Relaxed surfaces of KTiW3N16Si8 (P-6m2)

Miller indices refer to the conventional cell with roughly a = 5.8 Å, c = 12.1 Å. A slab's termination, or an adsorbate's site, needn't be the most stable one. Unless it was free, the lattice is the bulk crystal's, which may come from another functional.

A (0001) slab with O added as an adsorbate (2 K, 32 N, 1 O, 16 Si, 2 Ti and 6 W atoms), relaxed in r2SCAN with the first 41 atoms held:
59
Lattice="5.8032 0 0 0 10.0515 0 0 0 27.6135" pbc="T T F"
K 0 10.042 6.818
N 0 3.341 9.05
N 1.441 0.829 9.055
N 4.362 0.829 9.055
N 2.902 3.345 9.054
N 1.45 5.868 9.063
N 4.353 5.868 9.063
N 0 8.393 9.063
N 2.902 8.387 9.066
Si 0 1.692 9.648
Si 2.902 1.683 9.591
Si 1.451 4.189 9.597
Si 4.352 4.189 9.597
Si 0 6.694 9.589
Si 2.902 6.696 9.612
Si 1.46 9.209 9.662
Si 4.343 9.209 9.662
N 0 1.669 11.335
N 2.902 1.663 11.303
N 1.444 4.182 11.305
N 4.359 4.182 11.305
N 0 6.714 11.305
N 2.902 6.717 11.318
N 1.453 9.216 11.348
N 4.35 9.216 11.348
W 0 5.021 12.537
Ti 2.902 5.026 12.53
Ti 0 0 12.584
W 1.446 2.516 12.55
W 4.357 2.516 12.55
W 1.455 7.541 12.563
W 4.348 7.541 12.563
W 2.902 10.046 12.577
N 0 1.692 13.795
N 2.902 1.688 13.808
N 1.449 4.19 13.766
N 4.354 4.19 13.766
N 0 6.688 13.81
N 2.902 6.694 13.779
N 1.457 9.207 13.809
N 4.346 9.207 13.809
Si 0 1.686 15.505
Si 2.901 1.695 15.529
Si 1.452 4.181 15.48
Si 4.35 4.181 15.48
Si 0.002 6.64 15.509
Si 2.895 6.692 15.46
Si 1.492 9.255 15.499
Si 4.314 9.257 15.49
N 4.348 0.849 16.048
N 1.455 0.85 16.048
N 2.901 3.363 16.028
N 5.802 3.362 16.032
N 1.461 5.859 16.039
N 4.338 5.865 16.049
N 2.905 8.37 16.063
N 5.802 8.369 16.078
O 5.773 8.267 17.529
K 3.581 7.479 18.548

A (0001) slab with O added as an adsorbate (2 K, 32 N, 1 O, 16 Si, 2 Ti and 6 W atoms), relaxed in r2SCAN with the first 41 atoms held:
59
Lattice="5.8032 0 0 0 10.0515 0 0 0 27.6135" pbc="T T F"
K 0 10.042 6.818
N 0 3.341 9.05
N 1.441 0.829 9.055
N 4.362 0.829 9.055
N 2.902 3.345 9.054
N 1.45 5.868 9.063
N 4.353 5.868 9.063
N 0 8.393 9.063
N 2.902 8.387 9.066
Si 0 1.692 9.648
Si 2.902 1.683 9.591
Si 1.451 4.189 9.597
Si 4.352 4.189 9.597
Si 0 6.694 9.589
Si 2.902 6.696 9.612
Si 1.46 9.209 9.662
Si 4.343 9.209 9.662
N 0 1.669 11.335
N 2.902 1.663 11.303
N 1.444 4.182 11.305
N 4.359 4.182 11.305
N 0 6.714 11.305
N 2.902 6.717 11.318
N 1.453 9.216 11.348
N 4.35 9.216 11.348
W 0 5.021 12.537
Ti 2.902 5.026 12.53
Ti 0 0 12.584
W 1.446 2.516 12.55
W 4.357 2.516 12.55
W 1.455 7.541 12.563
W 4.348 7.541 12.563
W 2.902 10.046 12.577
N 0 1.692 13.795
N 2.902 1.688 13.808
N 1.449 4.19 13.766
N 4.354 4.19 13.766
N 0 6.688 13.81
N 2.902 6.694 13.779
N 1.457 9.207 13.809
N 4.346 9.207 13.809
Si 1.445 4.18 15.448
Si 0.003 1.668 15.504
Si 2.9 1.668 15.528
Si 4.357 4.129 15.46
Si 0.042 6.74 15.509
Si 2.866 6.744 15.466
Si 1.453 9.228 15.518
Si 4.353 9.219 15.518
N 1.452 0.844 16.048
N 4.353 0.843 16.045
N 0.009 3.354 16.039
N 2.892 3.36 16.042
N 1.459 5.859 16.039
N 4.352 5.855 16.06
N 0.005 8.382 16.053
N 2.899 8.378 16.057
O 4.324 5.781 17.51
K 2.13 4.997 18.535

A (0001) slab with O added as an adsorbate (2 K, 32 N, 1 O, 16 Si, 2 Ti and 6 W atoms), relaxed in r2SCAN with the first 41 atoms held:
59
Lattice="5.8032 0 0 0 10.0515 0 0 0 27.6135" pbc="T T F"
K 0 10.042 6.818
N 0 3.341 9.05
N 1.441 0.829 9.055
N 4.362 0.829 9.055
N 2.902 3.345 9.054
N 1.45 5.868 9.063
N 4.353 5.868 9.063
N 0 8.393 9.063
N 2.902 8.387 9.066
Si 0 1.692 9.648
Si 2.902 1.683 9.591
Si 1.451 4.189 9.597
Si 4.352 4.189 9.597
Si 0 6.694 9.589
Si 2.902 6.696 9.612
Si 1.46 9.209 9.662
Si 4.343 9.209 9.662
N 0 1.669 11.335
N 2.902 1.663 11.303
N 1.444 4.182 11.305
N 4.359 4.182 11.305
N 0 6.714 11.305
N 2.902 6.717 11.318
N 1.453 9.216 11.348
N 4.35 9.216 11.348
W 0 5.021 12.537
Ti 2.902 5.026 12.53
Ti 0 0 12.584
W 1.446 2.516 12.55
W 4.357 2.516 12.55
W 1.455 7.541 12.563
W 4.348 7.541 12.563
W 2.902 10.046 12.577
N 0 1.692 13.795
N 2.902 1.688 13.808
N 1.449 4.19 13.766
N 4.354 4.19 13.766
N 0 6.688 13.81
N 2.902 6.694 13.779
N 1.457 9.207 13.809
N 4.346 9.207 13.809
Si 1.484 4.22 15.436
Si 0 1.611 15.491
Si 2.902 1.663 15.52
Si 4.315 4.223 15.453
Si 2.903 6.716 15.485
Si 5.801 6.703 15.53
Si 1.453 9.202 15.52
Si 4.35 9.202 15.52
N 1.455 0.832 16.046
N 4.348 0.833 16.046
N 2.897 3.361 16.031
N 1.461 5.857 16.047
N 4.341 5.862 16.043
N 0.005 3.362 16.064
N 0 8.368 16.052
N 2.901 8.368 16.057
O 0.06 3.46 17.512
K 2.323 4.265 18.529

A (0001) slab (2 K, 32 N, 16 Si, 2 Ti and 6 W atoms), relaxed in r2SCAN with the first 41 atoms held:
58
Lattice="5.8032 0 0 0 10.0515 0 0 0 27.6135" pbc="T T F"
K 0 10.042 6.818
N 0 3.341 9.05
N 1.441 0.829 9.055
N 4.362 0.829 9.055
N 2.902 3.345 9.054
N 1.45 5.868 9.063
N 4.353 5.868 9.063
N 0 8.393 9.063
N 2.902 8.387 9.066
Si 0 1.692 9.648
Si 2.902 1.683 9.591
Si 1.451 4.189 9.597
Si 4.352 4.189 9.597
Si 0 6.694 9.589
Si 2.902 6.696 9.612
Si 1.46 9.209 9.662
Si 4.343 9.209 9.662
N 0 1.669 11.335
N 2.902 1.663 11.303
N 1.444 4.182 11.305
N 4.359 4.182 11.305
N 0 6.714 11.305
N 2.902 6.717 11.318
N 1.453 9.216 11.348
N 4.35 9.216 11.348
W 0 5.021 12.537
Ti 2.902 5.026 12.53
Ti 0 0 12.584
W 1.446 2.516 12.55
W 4.357 2.516 12.55
W 1.455 7.541 12.563
W 4.348 7.541 12.563
W 2.902 10.046 12.577
N 0 1.692 13.795
N 2.902 1.688 13.808
N 1.449 4.19 13.766
N 4.354 4.19 13.766
N 0 6.688 13.81
N 2.902 6.694 13.779
N 1.457 9.207 13.809
N 4.346 9.207 13.809
Si 0 1.67 15.502
Si 2.901 1.668 15.524
Si 1.441 4.183 15.452
Si 4.362 4.183 15.452
Si 0 6.708 15.523
Si 2.901 6.718 15.465
Si 1.45 9.215 15.516
Si 4.353 9.215 15.516
N 0 3.361 16.048
N 2.901 3.367 16.05
N 1.451 0.842 16.05
N 4.352 0.842 16.05
N 1.46 5.854 16.059
N 4.343 5.854 16.058
N 0 8.37 16.059
N 2.902 8.367 16.064
K 2.902 5.017 18.296

A (0001) slab (2 K, 32 N, 16 Si, 2 Ti and 6 W atoms), relaxed in HSE06+D4 with the first 41 atoms held:
58
Lattice="5.8032 0 0 0 10.0515 0 0 0 27.6135" pbc="T T F"
K 0 10.042 6.818
N 0 3.341 9.05
N 1.441 0.829 9.055
N 4.362 0.829 9.055
N 2.902 3.345 9.054
N 1.45 5.868 9.063
N 4.353 5.868 9.063
N 0 8.393 9.063
N 2.902 8.387 9.066
Si 0 1.692 9.648
Si 2.902 1.683 9.591
Si 1.451 4.189 9.597
Si 4.352 4.189 9.597
Si 0 6.694 9.589
Si 2.902 6.696 9.612
Si 1.46 9.209 9.662
Si 4.343 9.209 9.662
N 0 1.669 11.335
N 2.902 1.663 11.303
N 1.444 4.182 11.305
N 4.359 4.182 11.305
N 0 6.714 11.305
N 2.902 6.717 11.318
N 1.453 9.216 11.348
N 4.35 9.216 11.348
W 0 5.021 12.537
Ti 2.902 5.026 12.53
Ti 0 0 12.584
W 1.446 2.516 12.55
W 4.357 2.516 12.55
W 1.455 7.541 12.563
W 4.348 7.541 12.563
W 2.902 10.046 12.577
N 0 1.692 13.795
N 2.902 1.688 13.808
N 1.449 4.19 13.766
N 4.354 4.19 13.766
N 0 6.688 13.81
N 2.902 6.694 13.779
N 1.457 9.207 13.809
N 4.346 9.207 13.809
Si 1.441 4.183 15.445
Si 4.362 4.183 15.445
Si 0 1.671 15.495
Si 2.902 1.668 15.517
Si 0 6.709 15.516
Si 2.902 6.719 15.458
Si 1.45 9.215 15.51
Si 4.353 9.215 15.51
N 1.451 0.842 16.04
N 4.352 0.842 16.04
N 0 3.361 16.037
N 2.902 3.368 16.039
N 1.46 5.855 16.047
N 4.343 5.855 16.047
N 0 8.371 16.049
N 2.902 8.367 16.054
K 2.902 5.018 18.26

A (0001) slab with O added as an adsorbate (2 K, 32 N, 1 O, 16 Si, 2 Ti and 6 W atoms), relaxed in HSE06+D4 with the first 41 atoms held:
59
Lattice="5.8032 0 0 0 10.0515 0 0 0 27.6135" pbc="T T F"
K 0 10.042 6.818
N 0 3.341 9.05
N 1.441 0.829 9.055
N 4.362 0.829 9.055
N 2.902 3.345 9.054
N 1.45 5.868 9.063
N 4.353 5.868 9.063
N 0 8.393 9.063
N 2.902 8.387 9.066
Si 0 1.692 9.648
Si 2.902 1.683 9.591
Si 1.451 4.189 9.597
Si 4.352 4.189 9.597
Si 0 6.694 9.589
Si 2.902 6.696 9.612
Si 1.46 9.209 9.662
Si 4.343 9.209 9.662
N 0 1.669 11.335
N 2.902 1.663 11.303
N 1.444 4.182 11.305
N 4.359 4.182 11.305
N 0 6.714 11.305
N 2.902 6.717 11.318
N 1.453 9.216 11.348
N 4.35 9.216 11.348
W 0 5.021 12.537
Ti 2.902 5.026 12.53
Ti 0 0 12.584
W 1.446 2.516 12.55
W 4.357 2.516 12.55
W 1.455 7.541 12.563
W 4.348 7.541 12.563
W 2.902 10.046 12.577
N 0 1.692 13.795
N 2.902 1.688 13.808
N 1.449 4.19 13.766
N 4.354 4.19 13.766
N 0 6.688 13.81
N 2.902 6.694 13.779
N 1.457 9.207 13.809
N 4.346 9.207 13.809
Si 1.482 4.22 15.428
Si 4.315 4.224 15.445
Si 0 1.611 15.483
Si 2.901 1.663 15.512
Si 2.903 6.716 15.478
Si 5.801 6.703 15.522
Si 1.452 9.202 15.513
Si 4.35 9.202 15.513
N 1.455 0.833 16.035
N 4.348 0.833 16.034
N 2.897 3.361 16.019
N 1.461 5.857 16.035
N 4.342 5.863 16.03
N 0 8.368 16.04
N 2.901 8.368 16.045
N 0.004 3.362 16.056
O 0.065 3.464 17.484
K 2.309 4.252 18.505
